Relaxed surfaces of YW2MoO8 (P2/c)

Miller indices refer to the conventional cell with roughly a = 5.4 Å, b = 5.8 Å, c = 11.1 Å, beta = 116.5°. A slab's termination, or an adsorbate's site, needn't be the most stable one. Unless it was free, the lattice is the bulk crystal's, which may come from another functional.

A (111) slab with H added as an adsorbate (1 H, 12 Mo, 96 O, 24 W and 12 Y atoms, net moment 1 μB), relaxed in r2SCAN+U with the first 42 atoms held:
145
Lattice="12.3384 0 0 1.0806 15.4857 0 0 0 25.694" pbc="T T F"
O 0.444 5.816 7.426
O 5.014 11.154 7.441
O 0.954 13.58 7.396
O 4.501 3.35 7.483
O 0.952 3.01 7.661
O 7.564 6.99 7.7
O 7.459 9.765 7.697
O 1.561 10.785 7.661
O 8.106 14.733 7.702
O 6.974 1.986 7.794
O 10.562 7.46 7.763
O 11.107 15.218 7.806
O 1.35 0.216 8.308
Y 2.864 2.027 8.297
O 10.64 4.26 8.338
Mo 9.234 5.841 8.326
O 1.88 7.963 8.312
Y 3.472 9.756 8.323
O 11.169 12.015 8.31
O 4.302 0.275 8.371
W 12.344 7.483 8.371
O 4.844 7.988 8.353
Mo 9.745 13.615 8.37
W 12.889 15.229 8.386
W 5.963 3.652 8.515
O 7.773 4.296 8.516
Y 9.754 10.152 8.549
W 6.484 11.405 8.47
O 8.314 12.043 8.502
Y 9.255 2.409 8.647
W 12.615 4.327 8.641
W 13.123 12.076 8.596
W 6.825 8.241 8.748
W 6.238 0.48 8.773
Mo 3.419 6.451 8.858
Mo 3.993 14.193 8.861
O 5.116 5.273 9.242
O 11.749 9.224 9.198
O 5.682 13.05 9.189
O 11.223 1.47 9.267
O 2.168 4.736 9.445
O 2.727 12.48 9.458
O 12.21 6.183 9.728
O 8.541 8.763 9.72
O 12.821 13.903 9.722
O 8.094 0.821 9.752
O 5.581 2.307 9.83
O 6.036 10.058 9.763
O 2.536 2.032 10.435
O 9.075 6.021 10.404
O 3.069 9.851 10.454
O 13.048 11.324 10.527
O 9.834 13.752 10.525
O 12.55 3.575 10.597
O 6.695 7.479 10.59
O 7.188 15.208 10.582
O 9.509 3.138 10.734
O 10.019 10.936 10.691
O 3.428 7.014 10.813
O 3.963 14.692 10.834
Mo 11.742 9.766 11.202
Mo 11.174 2.011 11.277
W 2.081 3.868 11.332
W 2.589 11.7 11.271
Y 5.361 5.961 11.361
W 8.538 7.744 11.428
Y 5.909 13.603 11.365
W 7.926 0.121 11.492
O 7.374 11.903 11.465
O 0.39 0.474 11.646
O 3.876 4.086 11.601
O 6.737 4.21 11.587
O 0.942 8.287 11.608
O 4.484 11.801 11.603
O 10.328 8.165 11.677
W 9.232 12.26 11.748
O 9.816 0.455 11.827
W 8.653 4.515 11.814
Y 11.837 6.432 11.841
Y 12.226 14.177 11.783
W 2.194 0.723 11.862
W 2.746 8.535 11.877
Mo 5.411 2.617 11.971
Mo 5.985 10.337 11.953
O 1.402 5.376 12.384
O 1.891 12.998 12.411
O 7.112 1.421 12.531
O 7.703 9.159 12.459
O 4.028 1.037 12.627
O 4.642 8.74 12.619
O 11.097 12.575 12.649
O 10.528 4.921 12.677
O 1.707 2.559 12.756
O 8.092 6.353 12.809
O 2.373 10.308 12.775
O 8.591 14.105 12.771
O 11.606 10.024 13.395
O 11.102 2.296 13.529
O 4.959 6.156 13.498
O 9.106 11.511 13.492
O 5.519 13.937 13.483
O 8.7 3.503 13.608
O 2.667 7.624 13.77
O 3.197 15.31 13.762
O 5.327 3.114 13.987
O 12.07 7.074 13.988
O 5.989 10.893 13.99
O 12.586 14.762 13.98
Mo 1.431 5.906 14.347
W 10.421 4.141 14.438
Mo 1.976 13.619 14.352
Y 7.956 9.886 14.537
W 10.938 11.863 14.462
W 3.991 0.267 14.582
W 4.563 8.018 14.564
W 10.735 0.85 14.722
Y 7.243 2.279 14.655
O 9.41 8.023 14.739
W 11.225 8.693 14.724
O 8.885 0.426 14.784
W 5.392 12.614 14.811
O 5.974 0.361 14.906
Y 1.412 2.572 14.892
O 12.389 4.339 14.893
O 2.952 4.395 14.918
W 4.813 4.871 14.855
Mo 7.926 6.494 14.885
O 6.538 8.06 14.878
Y 1.982 10.312 14.875
O 3.492 12.146 14.884
O 12.889 12.075 14.866
Mo 8.506 14.29 14.884
O 6.618 4.776 15.434
O 10.208 10.348 15.444
O 7.149 12.734 15.437
O 9.628 5.33 15.481
O 3.892 9.332 15.548
O 10.183 13.143 15.489
O 3.309 1.59 15.555
O 12.686 8.986 15.748
O 12.2 1.145 15.771
O 9.932 2.615 15.816
O 4.434 6.529 15.81
O 4.878 14.268 15.781
H 10.354 2.667 16.679

A (111) slab with H added as an adsorbate (1 H, 12 Mo, 96 O, 24 W and 12 Y atoms, net moment 1 μB), relaxed in r2SCAN+U with the first 42 atoms held:
145
Lattice="12.3384 0 0 1.0806 15.4857 0 0 0 25.694" pbc="T T F"
O 0.444 5.816 7.426
O 5.014 11.154 7.441
O 0.954 13.58 7.396
O 4.501 3.35 7.483
O 0.952 3.01 7.661
O 7.564 6.99 7.7
O 7.459 9.765 7.697
O 1.561 10.785 7.661
O 8.106 14.733 7.702
O 6.974 1.986 7.794
O 10.562 7.46 7.763
O 11.107 15.218 7.806
O 1.35 0.216 8.308
Y 2.864 2.027 8.297
O 10.64 4.26 8.338
Mo 9.234 5.841 8.326
O 1.88 7.963 8.312
Y 3.472 9.756 8.323
O 11.169 12.015 8.31
O 4.302 0.275 8.371
W 12.344 7.483 8.371
O 4.844 7.988 8.353
Mo 9.745 13.615 8.37
W 12.889 15.229 8.386
W 5.963 3.652 8.515
O 7.773 4.296 8.516
Y 9.754 10.152 8.549
W 6.484 11.405 8.47
O 8.314 12.043 8.502
Y 9.255 2.409 8.647
W 12.615 4.327 8.641
W 13.123 12.076 8.596
W 6.825 8.241 8.748
W 6.238 0.48 8.773
Mo 3.419 6.451 8.858
Mo 3.993 14.193 8.861
O 5.116 5.273 9.242
O 11.749 9.224 9.198
O 5.682 13.05 9.189
O 11.223 1.47 9.267
O 2.168 4.736 9.445
O 2.727 12.48 9.458
O 12.2 6.186 9.725
O 8.524 8.781 9.733
O 6.015 10.036 9.738
O 12.831 13.903 9.724
O 8.068 0.843 9.756
O 5.584 2.332 9.844
O 2.566 2.04 10.44
O 9.095 5.998 10.434
O 3.047 9.844 10.455
O 13.04 11.318 10.527
O 9.851 13.687 10.473
O 12.554 3.587 10.596
O 6.717 7.441 10.588
O 7.13 15.252 10.569
O 10.037 10.908 10.692
O 9.487 3.179 10.766
O 3.406 7.011 10.808
O 3.993 14.697 10.844
Mo 11.733 9.765 11.199
Mo 11.183 2.026 11.284
W 2.107 3.856 11.337
W 2.581 11.704 11.266
Y 5.304 5.995 11.36
O 7.37 11.846 11.446
Y 5.944 13.615 11.398
W 7.926 0.048 11.489
W 8.529 7.795 11.457
O 0.416 0.517 11.608
O 3.9 4.109 11.612
O 6.851 4.224 11.574
O 0.919 8.269 11.64
O 4.477 11.811 11.564
O 10.331 8.143 11.674
W 9.196 12.265 11.71
O 9.8 0.461 11.782
W 8.646 4.576 11.782
Y 11.846 6.375 11.836
Y 12.262 14.234 11.797
W 2.217 0.72 11.871
W 2.725 8.537 11.886
Mo 5.932 10.325 11.909
Mo 5.438 2.607 12.01
O 1.407 5.358 12.392
O 1.902 13 12.408
O 7.115 1.435 12.515
O 7.664 9.172 12.462
O 8.482 14.073 12.546
O 4.068 1.071 12.647
O 10.487 4.895 12.629
O 4.623 8.709 12.59
O 11.068 12.651 12.628
O 1.728 2.562 12.75
O 8.132 6.376 12.814
O 2.366 10.305 12.786
O 11.483 10.051 13.446
O 11.164 2.288 13.47
O 8.657 3.584 13.5
O 5.002 6.157 13.496
O 9.128 11.487 13.502
O 5.548 13.922 13.523
O 3.205 15.309 13.738
O 2.671 7.594 13.764
O 5.879 10.883 13.906
O 5.446 3.144 14.026
O 12.064 7.048 13.998
O 12.597 14.795 13.954
Mo 1.944 13.661 14.34
Mo 1.456 5.859 14.36
W 10.952 11.925 14.399
W 10.356 4.108 14.47
W 4.02 0.279 14.597
Y 7.42 2.131 14.637
W 4.538 8.01 14.569
Y 7.764 10.016 14.554
O 9.422 8.146 14.73
W 11.258 8.621 14.692
O 8.877 0.275 14.798
W 10.673 0.928 14.755
W 4.842 4.862 14.845
O 12.906 12.072 14.844
Y 1.328 2.554 14.882
O 12.347 4.349 14.88
O 2.959 4.375 14.88
Mo 7.944 6.557 14.904
O 6.52 8.109 14.896
Y 2.028 10.356 14.901
O 3.478 12.171 14.94
W 5.364 12.623 14.885
O 5.95 0.388 14.985
Mo 8.441 14.258 15.287
O 3.247 1.576 15.53
O 9.738 2.583 15.525
O 6.614 4.974 15.461
O 9.64 5.399 15.479
O 10.219 13.037 15.542
O 3.908 9.343 15.559
O 7.061 12.409 15.598
O 12.715 9.011 15.713
O 10.341 10.369 15.699
O 12.152 1.134 15.786
O 4.328 6.531 15.778
O 4.968 14.279 15.836
H 10.629 10.473 16.612

A (111) slab (12 Mo, 96 O, 24 W and 12 Y atoms, net moment 2 μB), relaxed in r2SCAN+U with the first 42 atoms held:
144
Lattice="12.3384 0 0 1.0806 15.4857 0 0 0 25.694" pbc="T T F"
O 0.444 5.816 7.426
O 5.014 11.154 7.441
O 0.954 13.58 7.396
O 4.501 3.35 7.483
O 0.952 3.01 7.661
O 7.564 6.99 7.7
O 7.459 9.765 7.697
O 1.561 10.785 7.661
O 8.106 14.733 7.702
O 6.974 1.986 7.794
O 10.562 7.46 7.763
O 11.107 15.218 7.806
O 1.35 0.216 8.308
Y 2.864 2.027 8.297
O 10.64 4.26 8.338
Mo 9.234 5.841 8.326
O 1.88 7.963 8.312
Y 3.472 9.756 8.323
O 11.169 12.015 8.31
O 4.302 0.275 8.371
W 12.344 7.483 8.371
O 4.844 7.988 8.353
Mo 9.745 13.615 8.37
W 12.889 15.229 8.386
W 5.963 3.652 8.515
O 7.773 4.296 8.516
Y 9.754 10.152 8.549
W 6.484 11.405 8.47
O 8.314 12.043 8.502
Y 9.255 2.409 8.647
W 12.615 4.327 8.641
W 13.123 12.076 8.596
W 6.825 8.241 8.748
W 6.238 0.48 8.773
Mo 3.419 6.451 8.858
Mo 3.993 14.193 8.861
O 5.116 5.273 9.242
O 11.749 9.224 9.198
O 5.682 13.05 9.189
O 11.223 1.47 9.267
O 2.168 4.736 9.445
O 2.727 12.48 9.458
O 12.198 6.186 9.726
O 8.526 8.779 9.731
O 6.016 10.038 9.741
O 12.833 13.906 9.728
O 8.07 0.843 9.758
O 5.578 2.33 9.84
O 2.55 2.037 10.438
O 9.09 5.996 10.431
O 3.056 9.853 10.457
O 13.041 11.325 10.529
O 9.88 13.687 10.486
O 12.553 3.586 10.598
O 6.714 7.446 10.589
O 7.129 15.258 10.569
O 10.037 10.92 10.693
O 9.49 3.177 10.766
O 3.417 7.016 10.808
O 3.986 14.694 10.843
Mo 11.746 9.762 11.187
Mo 11.183 2.021 11.284
W 2.099 3.86 11.34
W 2.586 11.709 11.269
Y 5.312 5.988 11.357
O 7.359 11.861 11.418
Y 5.953 13.618 11.398
W 7.927 0.042 11.489
W 8.53 7.793 11.454
O 0.403 0.496 11.613
O 3.895 4.104 11.608
O 6.849 4.213 11.572
O 0.935 8.273 11.621
O 4.475 11.815 11.58
O 10.33 8.148 11.665
W 9.204 12.241 11.736
O 9.801 0.458 11.793
W 8.644 4.573 11.777
Y 11.846 6.388 11.844
Y 12.219 14.197 11.798
W 2.203 0.717 11.859
W 2.736 8.543 11.886
Mo 5.952 10.336 11.919
Mo 5.428 2.597 12.004
O 1.412 5.37 12.395
O 1.871 12.983 12.426
O 7.107 1.43 12.514
O 7.681 9.177 12.466
O 8.472 14.068 12.539
O 4.05 1.062 12.644
O 10.482 4.905 12.626
O 4.635 8.716 12.598
O 1.718 2.557 12.748
O 11.043 12.616 12.714
O 8.118 6.373 12.806
O 2.377 10.311 12.789
O 11.533 10.058 13.345
O 11.174 2.301 13.465
O 8.66 3.584 13.495
O 4.979 6.165 13.489
O 9.087 11.504 13.493
O 5.547 13.925 13.524
O 3.192 15.279 13.731
O 2.668 7.637 13.783
O 5.913 10.888 13.926
O 12.599 14.792 13.948
O 5.421 3.14 14.016
O 12.06 7.083 13.987
Mo 1.966 13.691 14.335
Mo 1.438 5.9 14.36
W 10.359 4.118 14.467
W 10.991 11.847 14.472
W 4.001 0.279 14.598
Y 7.406 2.158 14.632
W 4.568 8.008 14.567
Y 7.822 9.994 14.566
W 10.671 0.937 14.742
O 9.43 8.132 14.732
W 11.25 8.697 14.668
O 8.867 0.309 14.779
W 4.833 4.862 14.837
Y 1.312 2.586 14.878
O 2.95 4.395 14.88
O 12.34 4.38 14.871
Mo 7.96 6.545 14.901
O 6.539 8.099 14.884
Y 2.091 10.311 14.903
O 12.809 12.044 14.871
O 3.463 12.171 14.931
W 5.373 12.624 14.884
O 5.925 0.413 14.991
Mo 8.43 14.301 15.27
O 6.616 4.949 15.43
O 10.193 13.105 15.395
O 3.218 1.58 15.515
O 9.753 2.594 15.521
O 9.636 5.39 15.497
O 10.342 10.441 15.483
O 3.947 9.343 15.572
O 7.058 12.477 15.61
O 12.722 9.042 15.673
O 12.153 1.136 15.77
O 4.359 6.534 15.781
O 4.927 14.281 15.827
